Relaxed structures from a DFT study of In on Ga's site at the threading screw (c-type) dislocation in GaN (P63mc)

They can include metastable forms and reference structures, such as a clean host or a free molecule. Learned potentials proposed many of the starting structures, and made any amorphous part.

The defect in the dipole's cell (Ga335InN336), relaxed in r2SCAN:
672
Lattice="17.5781 -19.2567 2.5678 20.6375 19.2567 -2.5087 0 0 10.3674" pbc="T T T"
N 15.384 13.298 -1.39
N 16.967 10.534 -1.337
N 23.313 10.565 -1.305
N 24.896 13.329 -1.294
N 20.139 10.555 -1.244
N 18.548 13.313 -1.189
N 21.723 13.325 -1.162
N 23.293 16.093 -0.993
Ga 13.749 8.697 -0.914
Ga 26.521 8.731 -0.892
N 20.119 16.084 -0.949
Ga 15.347 11.451 -0.798
Ga 15.342 5.949 -0.656
Ga 24.92 5.991 -0.68
Ga 16.94 8.703 -0.682
Ga 23.328 8.73 -0.669
Ga 24.925 11.477 -0.735
Ga 20.133 8.721 -0.598
Ga 18.536 11.461 -0.618
Ga 21.731 11.471 -0.598
Ga 16.936 14.208 -0.573
Ga 18.538 5.965 -0.507
Ga 21.727 5.985 -0.512
Ga 20.128 14.213 -0.461
Ga 23.322 14.222 -0.511
N 4.249 3.24 -0.252
Ga 16.949 3.214 -0.324
Ga 20.137 3.227 -0.275
Ga 23.313 3.258 -0.341
Ga 18.521 16.956 -0.242
Ga 21.706 16.965 -0.227
Ga 12.195 0.462 0.021
Ga 15.379 0.467 -0.006
Ga 18.559 0.471 0.008
Ga 21.725 0.483 0.021
Ga 24.849 0.534 -0.025
N 32.818 3.214 -0.006
N 7.495 3.23 0.059
N 9.262 0.387 0.234
Ga 2.633 2.288 0.23
Ga 23.378 -2.261 0.398
Ga 5.828 2.286 0.352
Ga 34.463 2.26 0.378
N 28.267 -3.173 0.492
Ga 13.823 -2.284 0.482
N 9.051 5.949 0.504
N 31.239 5.977 0.465
Ga 26.565 -2.278 0.639
Ga 31.263 2.244 0.635
N 29.611 3.246 0.62
N 10.619 8.701 0.7
N 29.657 8.733 0.73
Ga 24.975 -5.025 0.802
N 8.947 -3.146 0.774
N 10.738 3.213 0.809
Ga 32.874 5.019 0.842
N 7.43 -5.925 0.916
Ga 12.242 -5.023 0.906
Ga 10.633 -2.243 0.937
Ga 9.049 2.384 0.873
Ga 7.393 5.031 0.874
N 28.068 5.97 0.924
N 12.22 5.944 0.974
N 13.792 8.694 1.041
Ga 10.65 -7.769 1.137
Ga 26.568 -7.784 1.089
N 31.393 -3.172 1.148
N 26.486 8.734 1.064
Ga 28.156 -5.004 1.203
Ga 8.985 7.777 1.153
N 15.391 11.441 1.156
N 24.899 11.498 1.221
N 5.813 -3.164 1.313
N 26.508 3.176 1.339
Ga 29.725 5.042 1.303
N 15.369 5.92 1.3
N 24.903 5.96 1.276
N 16.962 8.688 1.272
N 23.313 8.724 1.286
N 18.552 11.467 1.335
Ga 9.062 -4.984 1.36
N 13.796 3.137 1.44
Ga 10.581 5.023 1.392
N 18.547 5.936 1.447
N 21.72 5.961 1.443
N 20.134 8.713 1.356
N 21.725 11.482 1.355
N 16.976 14.227 1.381
N 23.309 14.254 1.443
Ga 7.478 -7.769 1.494
Ga 29.741 -7.793 1.451
N 34.526 -3.172 1.516
Ga 29.754 -2.209 1.533
Ga 12.162 7.785 1.539
Ga 28.115 7.807 1.539
N 20.138 14.238 1.492
N 28.408 0.451 1.621
N 16.966 3.167 1.633
N 23.307 3.217 1.614
Ga 13.758 10.532 1.65
Ga 31.331 -5.04 1.687
N 7.161 -0.372 1.661
N 20.143 3.185 1.681
Ga 26.523 10.568 1.712
N 18.548 16.995 1.711
N 21.714 17.003 1.728
Ga 5.876 -5.03 1.782
N 4.165 -0.39 1.804
Ga 28.184 2.352 1.808
Ga 26.531 5.061 1.812
Ga 15.346 7.781 1.841
Ga 24.931 7.814 1.845
Ga 15.37 13.256 1.841
Ga 7.396 -2.253 1.887
N 1.026 -0.409 1.851
N 32.904 -0.379 1.863
N 36.077 -0.412 1.918
N 15.406 0.395 1.949
N 24.837 0.493 1.911
Ga 13.749 5.027 1.87
Ga 16.95 10.527 1.893
Ga 23.334 10.562 1.925
Ga 24.929 13.319 1.934
N 29.63 -0.263 2.011
N 12.246 0.29 1.976
N 18.573 0.42 1.963
N 21.738 0.432 1.977
Ga 18.542 7.793 1.998
Ga 21.734 7.814 2.001
Ga 20.138 10.551 1.987
Ga 18.542 13.289 2.04
Ga 32.914 -2.295 2.149
Ga 12.226 2.219 2.055
Ga 16.946 5.042 2.099
Ga 23.327 5.082 2.086
Ga 21.734 13.303 2.067
N 18.612 -16.023 2.248
Ga 4.249 -2.279 2.186
N 2.62 2.352 2.186
Ga 20.14 5.056 2.164
Ga 23.322 16.058 2.235
N 15.4 -16.029 2.3
N 17.013 -2.337 2.28
N 20.203 -2.327 2.267
Ga 8.803 0.343 2.308
Ga 15.376 2.288 2.319
N 34.447 2.342 2.338
N 5.805 2.38 2.301
Ga 24.909 2.356 2.28
Ga 20.128 16.042 2.279
N 13.834 -2.362 2.433
N 23.411 -2.316 2.358
Ga 18.556 2.302 2.399
Ga 21.739 2.316 2.397
N 17.002 -13.29 2.499
N 20.212 -13.286 2.51
N 18.61 -5.072 2.488
N 21.809 -5.064 2.542
N 13.792 -13.291 2.648
N 18.608 -10.55 2.606
N 17.009 -7.814 2.63
N 20.211 -7.808 2.62
N 15.417 -5.081 2.584
N 26.658 -2.446 2.62
Ga 2.603 0.462 2.587
Ga 5.717 0.474 2.583
N 31.236 2.421 2.624
N 23.425 -13.29 2.692
N 15.403 -10.553 2.681
N 21.814 -10.549 2.686
Ga 16.995 -0.454 2.702
Ga 20.161 -0.445 2.707
Ga 23.331 -0.42 2.738
In 26.644 -0.32 2.718
Ga 34.496 0.441 2.685
Ga 31.404 0.545 2.676
Ga 37.661 0.453 2.664
Ga 17.017 -16.975 2.798
N 13.812 -7.815 2.793
N 23.41 -7.808 2.762
N 24.999 -5.068 2.755
Ga 13.84 -0.46 2.753
N 8.963 2.269 2.828
N 7.422 5.06 2.827
N 32.848 5.079 2.798
N 25.015 -10.553 2.92
N 12.202 -10.534 2.904
N 12.231 -5.091 2.858
N 10.677 -2.422 2.897
N 26.601 -7.804 3.044
Ga 18.612 -3.203 2.981
Ga 21.799 -3.19 3.022
Ga 4.202 3.212 2.975
Ga 15.418 -14.228 3.121
Ga 18.607 -14.222 3.057
Ga 21.793 -14.221 3.147
N 10.609 -7.771 3.095
Ga 15.441 -3.211 3.067
Ga 10.714 -0.536 3.107
N 9.031 7.766 3.111
Ga 17.015 -11.473 3.235
Ga 20.2 -11.468 3.24
Ga 17.025 -5.962 3.205
Ga 20.205 -5.953 3.187
N 28.21 -5.084 3.16
Ga 24.993 -3.185 3.215
Ga 32.875 3.2 3.216
Ga 15.429 -8.721 3.34
Ga 18.612 -8.714 3.257
Ga 21.794 -8.712 3.327
Ga 23.383 -5.952 3.322
N 9.009 -4.991 3.321
Ga 7.377 3.179 3.271
N 29.63 5.026 3.266
Ga 13.828 -11.471 3.383
Ga 23.383 -11.469 3.405
N 29.789 -7.807 3.408
Ga 13.852 -5.974 3.382
Ga 12.3 -3.241 3.363
N 10.626 4.971 3.354
Ga 24.973 -8.715 3.544
N 7.433 -7.753 3.452
N 29.919 -2.482 3.477
N 12.204 7.752 3.498
N 28.067 7.794 3.496
Ga 12.24 -8.703 3.566
Ga 26.556 -5.958 3.616
N 31.416 -5.088 3.635
N 13.793 10.526 3.606
Ga 10.654 -11.461 3.675
Ga 10.654 -5.934 3.724
N 5.844 -4.98 3.74
Ga 28.189 -3.255 3.724
Ga 8.979 5.925 3.729
Ga 31.289 5.942 3.693
N 26.488 10.564 3.668
N 7.428 -2.171 3.846
N 27.941 2.22 3.785
N 13.795 4.986 3.828
N 26.461 5.036 3.767
N 15.377 7.763 3.797
N 24.896 7.802 3.8
N 16.967 10.535 3.846
N 15.383 13.299 3.793
Ga 9.063 -8.693 3.897
Ga 28.15 -8.717 3.875
Ga 29.618 3.199 3.876
Ga 10.572 8.698 3.927
N 20.139 10.554 3.941
N 23.313 10.563 3.879
N 24.896 13.329 3.89
Ga 29.753 -5.979 4.041
Ga 9.079 -3.165 3.978
N 12.24 2.176 4
Ga 10.564 3.137 4.002
N 23.304 5.042 4.039
N 18.553 7.78 3.951
N 21.724 7.798 3.954
Ga 29.702 8.719 3.957
N 18.547 13.314 3.995
N 21.722 13.325 4.022
Ga 7.478 -5.93 4.143
N 32.986 -2.266 4.097
N 4.255 -2.232 4.141
Ga 29.732 -0.688 4.088
N 16.965 5.012 4.053
N 20.138 5.029 4.117
N 24.871 2.274 4.241
Ga 12.153 5.931 4.201
Ga 28.104 5.97 4.152
N 20.117 16.084 4.235
N 23.292 16.093 4.191
N 15.38 2.247 4.273
Ga 13.75 8.697 4.27
Ga 26.521 8.728 4.292
Ga 31.388 -3.303 4.392
N 18.555 2.265 4.354
N 21.723 2.277 4.352
Ga 15.347 11.451 4.386
Ga 24.925 11.477 4.449
Ga 5.896 -3.175 4.538
N 2.645 0.502 4.54
N 5.848 0.536 4.515
Ga 15.343 5.949 4.528
Ga 24.922 5.986 4.505
Ga 16.941 8.703 4.502
Ga 23.329 8.728 4.515
N 31.308 0.411 4.634
N 34.495 0.482 4.639
N 37.673 0.492 4.618
Ga 26.505 3.242 4.565
Ga 20.134 8.719 4.587
Ga 18.536 11.461 4.565
Ga 21.731 11.471 4.586
Ga 16.935 14.209 4.611
Ga 34.522 -3.229 4.743
N 13.773 -0.509 4.71
N 16.972 -0.491 4.657
N 20.15 -0.484 4.661
N 23.306 -0.479 4.695
Ga 13.741 3.199 4.662
Ga 18.539 5.965 4.677
Ga 21.73 5.981 4.674
Ga 20.128 14.213 4.723
Ga 23.322 14.222 4.672
N 17.007 -16.917 4.755
Ga 23.321 3.243 4.843
N 18.597 -3.228 4.937
N 26.394 -0.506 4.863
Ga 7.505 -0.403 4.9
N 4.249 3.241 4.932
Ga 16.95 3.213 4.859
Ga 20.139 3.227 4.909
Ga 18.518 16.957 4.941
N 18.604 -14.175 5.012
N 15.39 -3.233 5.024
N 21.801 -3.225 4.979
Ga 4.258 -0.449 5.038
Ga 28.017 0.473 4.988
Ga 21.705 16.965 4.957
N 15.405 -14.181 5.076
N 21.801 -14.167 5.1
N 20.21 -5.965 5.141
Ga 1.057 -0.461 5.08
Ga 32.892 -0.505 5.078
Ga 36.087 -0.475 5.145
N 10.463 -0.406 5.087
N 17.005 -11.443 5.189
N 20.207 -11.439 5.193
N 18.609 -8.705 5.211
N 17.004 -5.968 5.159
N 25.011 -3.231 5.175
Ga 12.195 0.462 5.205
Ga 15.38 0.467 5.178
Ga 18.56 0.471 5.193
Ga 21.727 0.484 5.204
Ga 24.863 0.506 5.221
N 7.495 3.23 5.242
N 32.81 3.21 5.178
N 13.804 -11.443 5.338
N 15.404 -8.706 5.294
N 21.813 -8.707 5.281
N 13.795 -5.964 5.339
N 23.414 -5.97 5.279
N 12.165 -3.207 5.327
N 23.41 -11.45 5.359
N 9.262 0.388 5.418
Ga 2.633 2.288 5.413
Ga 15.418 -16.06 5.527
Ga 18.602 -16.05 5.476
N 12.198 -8.703 5.523
N 25.016 -8.719 5.501
Ga 17.004 -2.285 5.509
Ga 20.191 -2.28 5.495
Ga 5.827 2.286 5.536
N 10.606 -11.465 5.632
N 26.62 -5.961 5.577
Ga 23.378 -2.27 5.578
Ga 34.459 2.26 5.561
N 31.23 5.965 5.65
Ga 17.012 -13.303 5.729
Ga 20.194 -13.297 5.739
N 10.59 -5.935 5.683
Ga 18.608 -5.036 5.718
N 28.251 -3.178 5.687
Ga 13.823 -2.284 5.666
N 9.051 5.949 5.688
Ga 18.606 -10.545 5.836
N 28.199 -8.729 5.833
Ga 20.203 -7.789 5.85
Ga 15.424 -5.039 5.815
Ga 21.795 -5.031 5.771
Ga 26.557 -2.258 5.842
Ga 31.255 2.24 5.82
N 29.578 3.207 5.817
Ga 13.832 -13.302 5.874
Ga 23.377 -13.302 5.919
Ga 15.423 -10.548 5.911
Ga 21.792 -10.545 5.916
N 9.019 -8.7 5.853
Ga 17.017 -7.792 5.861
N 10.619 8.703 5.883
N 29.655 8.73 5.913
Ga 13.832 -7.792 6.023
Ga 23.387 -7.791 5.992
N 29.796 -5.959 5.997
Ga 24.975 -5.028 5.981
N 8.947 -3.146 5.958
N 10.738 3.213 5.993
Ga 32.871 5.016 6.026
Ga 24.978 -10.555 6.148
Ga 12.237 -10.546 6.132
N 7.429 -5.925 6.1
Ga 12.242 -5.023 6.09
Ga 10.632 -2.244 6.12
Ga 9.049 2.385 6.056
Ga 7.393 5.031 6.057
N 28.063 5.964 6.106
N 12.22 5.944 6.158
N 13.792 8.695 6.225
N 26.485 8.731 6.248
Ga 10.649 -7.771 6.321
Ga 26.567 -7.786 6.272
N 31.386 -3.17 6.326
Ga 8.985 7.778 6.337
N 15.392 11.438 6.339
Ga 28.153 -5.009 6.382
N 24.9 11.497 6.404
Ga 9.062 -4.985 6.544
N 5.813 -3.164 6.497
N 26.496 3.171 6.524
Ga 29.713 5.022 6.483
N 15.37 5.92 6.484
N 24.903 5.956 6.46
N 16.963 8.687 6.456
N 20.137 8.709 6.54
N 23.314 8.722 6.469
N 18.553 11.465 6.519
N 21.726 11.481 6.539
Ga 29.741 -7.794 6.635
N 13.798 3.137 6.624
Ga 10.581 5.023 6.576
N 18.549 5.934 6.631
N 21.726 5.951 6.627
N 16.978 14.226 6.565
N 23.309 14.253 6.627
Ga 7.477 -7.771 6.678
N 34.52 -3.169 6.701
Ga 29.742 -2.219 6.72
Ga 12.162 7.786 6.723
Ga 28.114 7.802 6.722
N 20.139 14.237 6.676
N 7.161 -0.372 6.845
N 16.968 3.166 6.816
N 23.326 3.187 6.8
Ga 13.757 10.534 6.833
Ga 31.33 -5.038 6.868
N 28.284 0.359 6.935
N 20.149 3.181 6.865
Ga 26.523 10.566 6.896
N 18.55 16.995 6.895
N 21.715 17.002 6.911
Ga 5.876 -5.031 6.965
N 1.024 -0.409 7.035
N 4.164 -0.39 6.988
N 32.881 -0.373 7.049
Ga 28.132 2.299 7.026
Ga 26.529 5.055 6.994
Ga 15.346 7.781 7.025
Ga 24.93 7.811 7.029
Ga 15.373 13.252 7.025
Ga 7.396 -2.253 7.071
N 36.069 -0.411 7.102
N 15.409 0.395 7.133
N 18.581 0.419 7.148
Ga 13.749 5.027 7.054
Ga 16.952 10.525 7.077
Ga 23.334 10.56 7.108
Ga 24.929 13.318 7.117
N 29.576 -0.286 7.225
N 12.248 0.29 7.16
N 21.762 0.427 7.159
N 24.96 0.422 7.187
Ga 12.227 2.219 7.239
Ga 18.543 7.791 7.181
Ga 21.736 7.808 7.184
Ga 20.14 10.548 7.171
Ga 18.544 13.288 7.224
Ga 32.905 -2.293 7.333
Ga 16.947 5.042 7.283
Ga 20.142 5.053 7.348
Ga 23.334 5.064 7.266
Ga 21.734 13.303 7.251
N 18.611 -16.023 7.432
Ga 4.249 -2.279 7.369
N 2.62 2.352 7.37
Ga 23.323 16.057 7.418
N 15.397 -16.03 7.484
N 17.014 -2.337 7.464
N 20.205 -2.327 7.451
N 23.409 -2.327 7.536
Ga 8.803 0.343 7.492
Ga 15.377 2.288 7.503
Ga 24.933 2.325 7.475
N 34.446 2.344 7.521
N 5.804 2.38 7.485
Ga 20.13 16.042 7.463
N 13.834 -2.362 7.617
Ga 18.559 2.3 7.583
Ga 21.746 2.31 7.583
N 17.001 -13.29 7.683
N 20.212 -13.285 7.693
N 18.611 -5.072 7.672
N 21.81 -5.065 7.726
N 13.789 -13.293 7.832
N 18.607 -10.55 7.79
N 17.009 -7.814 7.814
N 20.211 -7.808 7.804
N 15.417 -5.081 7.768
N 26.647 -2.343 7.819
Ga 2.601 0.462 7.771
Ga 5.716 0.474 7.766
Ga 37.657 0.453 7.848
N 31.235 2.429 7.81
N 23.425 -13.29 7.876
N 15.402 -10.554 7.865
N 21.814 -10.547 7.87
N 23.412 -7.803 7.946
N 25.009 -5.055 7.937
Ga 13.842 -0.46 7.937
Ga 17 -0.454 7.886
Ga 20.173 -0.446 7.891
Ga 23.351 -0.437 7.924
Ga 34.486 0.442 7.868
Ga 31.377 0.549 7.873
Ga 17.016 -16.975 7.982
N 13.811 -7.817 7.976
N 12.231 -5.092 8.042
Ga 26.57 -0.432 7.969
N 8.963 2.269 8.012
N 7.422 5.06 8.011
N 32.85 5.081 7.982
N 25.016 -10.552 8.104
N 12.199 -10.539 8.088
N 10.678 -2.422 8.08
Ga 18.607 -14.222 8.241
N 26.602 -7.8 8.229
Ga 18.613 -3.202 8.165
Ga 21.799 -3.192 8.208
Ga 4.202 3.212 8.158
Ga 15.417 -14.229 8.304
Ga 21.793 -14.221 8.33
N 10.609 -7.772 8.278
N 28.202 -5.069 8.34
Ga 15.441 -3.211 8.251
Ga 10.715 -0.536 8.29
N 9.031 7.767 8.295
Ga 17.015 -11.473 8.419
Ga 20.201 -11.467 8.424
Ga 18.612 -8.714 8.441
Ga 17.025 -5.962 8.388
Ga 20.206 -5.953 8.371
Ga 24.994 -3.173 8.39
Ga 32.879 3.201 8.4
N 29.636 5.046 8.441
Ga 15.429 -8.722 8.524
Ga 21.795 -8.709 8.511
Ga 23.388 -5.946 8.504
N 9.009 -4.992 8.505
Ga 12.3 -3.241 8.547
Ga 7.377 3.179 8.455
N 10.626 4.971 8.538
Ga 13.827 -11.472 8.566
Ga 23.384 -11.469 8.589
N 7.433 -7.755 8.635
N 29.787 -7.802 8.592
Ga 13.852 -5.975 8.566
Ga 12.238 -8.706 8.75
Ga 24.974 -8.713 8.728
N 29.938 -2.504 8.658
N 12.204 7.752 8.681
N 28.069 7.8 8.679
Ga 26.557 -5.954 8.803
N 31.421 -5.094 8.818
N 13.792 10.527 8.789
Ga 10.65 -11.467 8.857
Ga 10.654 -5.934 8.907
N 5.845 -4.98 8.924
Ga 28.197 -3.24 8.902
N 26.463 5.048 8.95
Ga 8.978 5.925 8.912
Ga 31.294 5.952 8.874
N 26.488 10.566 8.851
N 7.428 -2.172 9.029
N 27.966 2.271 8.978
Ga 29.644 3.228 9.048
N 13.794 4.986 9.011
N 15.377 7.763 8.98
N 24.896 7.806 8.983
Ga 9.063 -8.695 9.08
Ga 28.15 -8.715 9.059
N 18.552 7.781 9.134
N 21.723 7.8 9.136
Ga 10.572 8.698 9.111
Ga 29.703 8.722 9.14
Ga 29.751 -5.972 9.223
Ga 9.079 -3.166 9.162
N 12.24 2.176 9.184
Ga 10.564 3.137 9.185
N 16.965 5.012 9.237
N 23.301 5.049 9.219
Ga 7.478 -5.93 9.327
N 32.99 -2.266 9.281
N 4.255 -2.232 9.325
Ga 29.743 -0.722 9.285
N 20.137 5.03 9.301
Ga 28.108 5.977 9.335
N 24.867 2.305 9.421
Ga 12.152 5.931 9.385
N 15.38 2.247 9.457
N 18.554 2.266 9.537
N 21.723 2.278 9.537
Ga 31.401 -3.314 9.582
Ga 5.896 -3.176 9.722
N 2.646 0.502 9.723
N 5.849 0.535 9.699
N 16.971 -0.492 9.84
N 20.148 -0.483 9.843
N 31.316 0.414 9.824
N 34.501 0.484 9.82
N 37.676 0.492 9.801
Ga 13.74 3.2 9.846
Ga 26.505 3.263 9.75
N 17.006 -16.917 9.939
Ga 34.526 -3.23 9.927
N 13.773 -0.509 9.893
N 23.295 -0.486 9.866
N 26.406 -0.458 9.952
N 18.597 -3.228 10.12
Ga 7.506 -0.403 10.084
Ga 28.042 0.528 10.053
N 18.604 -14.175 10.195
N 15.391 -3.233 10.207
N 21.804 -3.223 10.165
Ga 4.258 -0.449 10.221
N 15.405 -14.181 10.26
N 21.801 -14.166 10.284
N 17.004 -5.968 10.342
N 20.211 -5.965 10.325
N 25.011 -3.223 10.35
Ga 1.058 -0.461 10.263
Ga 32.9 -0.503 10.261
Ga 36.09 -0.475 10.328
N 10.463 -0.406 10.27
N 17.006 -11.443 10.372
N 20.208 -11.439 10.377
N 18.609 -8.704 10.394
N 13.805 -11.442 10.521
N 23.411 -11.449 10.543
N 15.404 -8.705 10.478
N 21.814 -8.706 10.465
N 13.795 -5.963 10.522
N 23.418 -5.966 10.461
N 12.165 -3.206 10.51
Ga 15.418 -16.06 10.71
Ga 18.602 -16.05 10.66
N 12.199 -8.7 10.706
N 25.017 -8.717 10.685
Ga 17.004 -2.284 10.693
Ga 20.191 -2.279 10.678
N 10.609 -11.458 10.814
N 26.622 -5.955 10.762
Ga 17.012 -13.303 10.912
Ga 20.194 -13.296 10.922
N 10.59 -5.934 10.867
Ga 18.609 -5.036 10.901
Ga 18.607 -10.545 11.02
N 9.02 -8.697 11.037
N 28.199 -8.728 11.016
Ga 17.018 -7.792 11.044
Ga 20.203 -7.788 11.034
Ga 15.425 -5.038 10.998
Ga 21.796 -5.03 10.954
Ga 13.834 -13.301 11.058
Ga 23.377 -13.302 11.102
Ga 15.424 -10.547 11.094
Ga 21.792 -10.544 11.099
Ga 13.833 -7.791 11.206
Ga 23.388 -7.789 11.175
N 29.796 -5.957 11.179
Ga 24.978 -10.554 11.332
Ga 12.24 -10.543 11.315
